Relaxed structures from a DFT study of the etch step *Ru + *OH + HBr(g) → *Ru-Br + H2O(g) (HBr turning OH into H2O; once the site has reacted with 1 HBr) on Ru(0001), with a quarter layer of O in hcp hollows (2×2)

They can include metastable forms and reference structures, such as a clean host or a free molecule. Learned potentials proposed many of the starting structures, and made any amorphous part.

A slab (Br2O3Ru64), relaxed in r2SCAN+rVV10 with the first 32 atoms held:
69
Lattice="10.788 0 0 -5.394 9.3427 0 0 0 22.5" pbc="T T F"
Ru 0 1.557 6
Ru 2.697 1.557 6
Ru 5.394 1.557 6
Ru 8.091 1.557 6
Ru -1.348 3.893 6
Ru 1.349 3.893 6
Ru 4.046 3.893 6
Ru 6.743 3.893 6
Ru -2.697 6.229 6
Ru 0 6.229 6
Ru 2.697 6.229 6
Ru 5.394 6.229 6
Ru -4.045 8.564 6
Ru -1.348 8.564 6
Ru 1.349 8.564 6
Ru 4.046 8.564 6
Ru 1.349 0.779 8.126
Ru 4.045 0.779 8.126
Ru 6.743 0.779 8.126
Ru 9.44 0.779 8.126
Ru 0 3.114 8.126
Ru 2.697 3.114 8.126
Ru 5.394 3.114 8.126
Ru 8.091 3.114 8.126
Ru -1.348 5.45 8.126
Ru 1.349 5.45 8.126
Ru 4.046 5.45 8.126
Ru 6.743 5.45 8.126
Ru -2.697 7.786 8.126
Ru 0 7.786 8.126
Ru 2.697 7.786 8.126
Ru 5.394 7.786 8.126
Ru 8.082 1.548 10.25
Ru -0.001 1.563 10.249
Ru 5.393 1.555 10.229
Ru -2.712 6.226 10.219
Ru 2.697 6.231 10.224
Ru 4.026 8.571 10.241
Ru 2.703 1.546 10.269
Ru -1.336 3.902 10.26
Ru 1.331 3.899 10.263
Ru 4.056 3.905 10.286
Ru 6.726 3.894 10.285
Ru -0.006 6.204 10.271
Ru 5.383 6.207 10.284
Ru -4.023 8.569 10.253
Ru -1.374 8.574 10.272
Ru 1.371 8.582 10.263
Ru 3.966 0.699 12.349
Ru 6.834 0.712 12.342
Ru 1.367 0.758 12.321
Ru 9.411 0.768 12.323
Ru 2.661 3.102 12.319
Ru 8.126 3.098 12.279
Ru -0.013 3.165 12.302
Ru 1.239 5.407 12.348
Ru -0.001 7.786 12.266
Ru 5.389 7.819 12.274
Ru 2.671 7.885 12.336
Ru 5.407 3.172 12.427
Ru -1.28 5.397 12.363
Ru 4.102 5.42 12.428
Ru 6.686 5.409 12.357
Ru -2.679 7.85 12.357
O 5.428 1.429 13.475
O -2.691 6.218 13.506
O 2.595 6.315 13.476
Br 5.396 9.327 14.39
Br 3.872 3.796 14.481
